Relaxed surfaces of SiGaAs (Imm2)

Miller indices refer to the conventional cell with roughly a = 3.9 Å, b = 35.7 Å, c = 5.6 Å. A slab's termination, or an adsorbate's site, needn't be the most stable one. Unless it was free, the lattice is the bulk crystal's, which may come from another functional.

A (010) slab (6 As, 6 Ga and 6 Si atoms), relaxed in r2SCAN with the first 6 atoms held:
18
Lattice="3.9476 0 0 0 5.5877 0 0 0 29.7517" pbc="T T F"
Si 0 0.049 12.688
Si 1.974 1.39 12.723
Ga 1.974 2.849 14.633
As 0 4.317 14.682
Ga 0 0.152 16.697
As 1.974 1.571 16.722
As 0 4.487 6.805
Ga 1.974 3.188 7.419
Si 0 0.019 8.924
Si 1.974 1.353 8.935
Si 1.974 2.799 10.827
Si 0 4.164 10.819
Ga 1.974 2.955 18.72
As 0 4.38 18.744
As 1.974 1.554 20.736
Ga 0 0.128 20.834
Ga 1.974 3.351 22.34
As 0 4.547 23.016

A (010) slab (6 As, 6 Ga and 6 Si atoms), relaxed in r2SCAN:
18
Lattice="3.9476 0 0 0 5.5877 0 0 0 29.7771" pbc="T T F"
As 1.974 1.683 6.754
Ga 0 0.486 7.422
Ga 1.974 2.859 8.928
As 0 4.283 9.019
As 1.974 1.475 11.008
Ga 0 0.001 11.106
Si 1.974 2.778 13.018
Si 0 4.119 13
Si 1.974 1.298 14.889
Si 0 5.528 14.889
Si 1.974 2.778 16.759
Si 0 4.119 16.777
Ga 0 0.001 18.672
As 1.974 1.475 18.769
Ga 1.974 2.859 20.849
As 0 4.283 20.758
Ga 0 0.486 22.355
As 1.974 1.683 23.023
